Relaxed structures: P-4m2 AlInAs2(001) [zincblende (100)] on P4/nmm LaSF(001)

2 cells of AlInAs2(001) on 2 of LaSF(001), with [110] along [110]; the film is strained by −2.5% and −2.5% in the plane and +2.6% along its normal. The learned potential PET-MAD placed the film on the substrate, for up to three pairs of terminations. DFT then relaxed up to 6 Å on each side of the interface, with the rest of the substrate held and the rest of the film rigid, and the same atoms of each slab alone.

The strained slab of P-4m2 AlInAs2(001) [zincblende (100)] alone (8 Al, 16 As and 8 In atoms), relaxed in r2SCAN+rVV10:
32
Lattice="4.0386 4.0386 0 -4.0386 4.0386 0 0 0 35.84" pbc="T T F"
In 2.012 6.054 7.019
As 2.013 3.612 7.363
As -2.026 4.458 7.362
Al -0.007 4.035 8.828
Al 4.032 4.035 8.829
As -0.019 2.015 10.231
As 0.009 6.054 10.231
In 2.014 2.017 11.865
In 2.014 6.055 11.865
As -2.026 4.035 13.505
As 2.013 4.035 13.505
Al -0.006 4.032 14.891
Al 4.033 4.032 14.891
As -0.005 2.013 16.277
As -0.005 6.052 16.277
In 2.014 2.017 17.917
In 2.014 6.055 17.917
As -2.026 4.035 19.557
As 2.013 4.035 19.557
Al -0.006 4.032 20.944
Al 4.033 4.032 20.944
As -0.005 2.013 22.33
As -0.005 6.052 22.33
In 2.014 2.017 23.97
In 2.014 6.055 23.97
As 2.016 4.018 25.605
As -2.021 4.054 25.606
Al -0.001 4.037 27.016
Al 4.036 4.039 27.015
As -0.437 2.018 28.475
As 0.436 6.058 28.477
In -2.019 6.047 28.734
